Relaxed point defects in LiZr2Zn3 (R-3m)

Each is one defect in a periodic cell, named by the atoms that it adds and removes. Nearby atoms may have rearranged, and its site needn't be the most stable one. Unless it was free, the lattice is the bulk crystal's, which may come from another functional.

One Li vacancy (Li7Zn24Zr16, net moment 18.5 μB), relaxed in r2SCAN:
47
Lattice="-5.2573 -3.0353 -8.4028 0 -6.0705 8.4028 -5.2573 3.0353 8.4028" pbc="T T T"
Zn -5.257 -4.532 -6.326
Zn -6.554 -2.287 -6.326
Zn -3.961 -2.287 -6.326
Li -2.629 -1.518 -4.201
Zr -5.257 -3.035 -3.65
Zn -3.945 -5.318 -2.097
Zn -2.624 -3.03 -2.097
Zn -6.578 -0.757 -2.097
Zn -3.936 -0.757 -2.097
Zr -5.257 -3.035 -0.536
Li -2.629 -4.553 0
Li -5.257 0 0
Zr -5.257 -6.075 0.543
Zr -7.89 -1.516 0.543
Zr -2.625 -1.516 0.543
Zn -2.633 -6.075 2.097
Zn -6.574 -3.795 2.097
Zn -3.941 -3.795 2.097
Zn -1.312 -3.787 2.097
Zn -5.257 -1.515 2.097
Zn -6.578 0.757 2.097
Zn -3.936 0.757 2.097
Zr -5.257 -6.068 3.661
Zr -7.884 -1.519 3.661
Zr -2.631 -1.519 3.661
Li -5.257 -3.035 4.201
Li 0 -3.035 4.201
Li -2.629 1.518 4.201
Zr -7.884 -4.552 4.742
Zr -2.631 -4.552 4.742
Zr -5.257 -0.002 4.742
Zn -5.257 -4.555 6.305
Zn -6.574 -2.275 6.305
Zn -3.941 -2.275 6.305
Zn -1.312 -2.283 6.306
Zn -2.633 0.005 6.306
Zr -7.89 -4.555 7.86
Zr -2.625 -4.555 7.86
Zr -5.257 0.004 7.86
Li -2.629 -1.518 8.403
Zr -5.257 -3.035 8.938
Zn -2.624 -3.04 10.5
Zn -3.945 -0.752 10.5
Zr -5.257 -3.035 12.053
Zn -6.554 -3.784 14.729
Zn -3.961 -3.784 14.729
Zn -5.257 -1.538 14.729

One Zr vacancy (Li8Zn24Zr15, net moment 15.8 μB), relaxed in r2SCAN:
47
Lattice="-5.2573 -3.0353 -8.4028 0 -6.0705 8.4028 -5.2573 3.0353 8.4028" pbc="T T T"
Li -5.257 -6.029 -4.177
Li -7.85 -1.538 -4.177
Li -2.664 -1.538 -4.177
Zn -1.317 -0.76 -2.104
Zr -5.257 -3.035 -0.751
Li -7.889 -4.555 0.018
Li -2.625 -4.555 0.018
Li -5.257 0.004 0.018
Zr -5.257 -6.035 0.566
Zr -7.855 -1.535 0.566
Zr -2.659 -1.535 0.566
Zn -7.883 -6.079 2.122
Zn -2.632 -6.079 2.122
Zn -9.206 -3.787 2.122
Zn -6.559 -3.787 2.09
Zn -3.956 -3.787 2.09
Zn -1.308 -3.787 2.122
Zn -5.257 -1.532 2.09
Zn -6.581 0.76 2.122
Zn -3.934 0.76 2.122
Zr -5.257 -6.147 3.702
Zr -7.952 -1.479 3.702
Zr -2.562 -1.479 3.702
Li -5.257 -3.035 4.202
Zr -7.858 -4.537 4.726
Zr -2.656 -4.537 4.726
Zr -5.257 -0.032 4.726
Zn -6.585 -6.804 6.343
Zn -3.929 -6.804 6.343
Zn -5.257 -4.551 6.31
Zn 0 -4.55 6.299
Zn -9.185 -2.301 6.343
Zn -6.57 -2.278 6.31
Zn -3.945 -2.278 6.31
Zn -1.329 -2.301 6.343
Zn -7.857 -0.001 6.343
Zn -2.657 -0.001 6.343
Zn -3.941 2.275 6.299
Zr -7.894 -4.557 7.859
Zr -2.621 -4.557 7.859
Zr -5.257 0.009 7.859
Zr -5.257 -3.035 8.95
Zn -9.211 -5.318 10.435
Zn -1.303 -5.318 10.435
Zn -5.257 1.53 10.435
Zr -5.257 -3.035 12.082
Li -5.257 -3.035 16.764

One Zn vacancy (Li8Zn23Zr16, net moment 18.8 μB), relaxed in r2SCAN:
47
Lattice="-5.2573 -3.0353 -8.4028 0 -6.0705 8.4028 -5.2573 3.0353 8.4028" pbc="T T T"
Zn -3.935 -2.273 -6.268
Li -2.629 -1.586 -4.096
Zr -5.298 -3.044 -3.664
Zn -6.571 -0.759 -2.098
Zn -3.941 -0.777 -2.067
Zn -1.316 -0.777 -2.067
Zr -5.298 -3.027 -0.538
Li -5.251 -9.1 0.01
Zr -5.255 -6.065 0.536
Zr -7.886 -1.518 0.547
Zr -2.629 -1.495 0.544
Zn -6.571 -8.343 2.098
Zn -2.629 -6.071 2.101
Zn -6.571 -3.798 2.103
Zn -3.935 -3.797 2.067
Zn -5.257 -1.518 2.101
Zn 0 -1.518 2.101
Zn -6.58 0.762 2.134
Zr -5.255 -6.076 3.665
Zr -7.886 -1.541 3.657
Zr -2.629 -1.517 3.654
Li -7.886 -7.585 4.203
Li -5.251 -3.041 4.191
Zr -2.629 -4.567 4.741
Zr -5.217 -0.008 4.739
Zr -7.886 -4.555 4.752
Zn -5.257 -4.553 6.302
Zn 0 -4.553 6.302
Zn -9.198 -2.258 6.268
Zn -6.574 -2.258 6.268
Zn -3.944 -2.277 6.299
Zn -1.313 -2.277 6.299
Zn -2.629 0 6.302
Zn -3.944 2.277 6.305
Zr -2.629 -4.551 7.852
Zr -7.886 -4.539 7.863
Zr -5.217 0.008 7.865
Li -7.886 -1.45 8.298
Li -5.264 -6.065 8.413
Li -2.629 -1.521 8.401
Zr -5.26 -3.03 8.939
Zn -3.943 -5.308 10.501
Zn -2.629 -3.035 10.504
Zn -6.58 -0.762 10.47
Zn -3.943 -0.763 10.506
Zr -5.26 -3.041 12.068
Li -5.264 -0.005 12.594
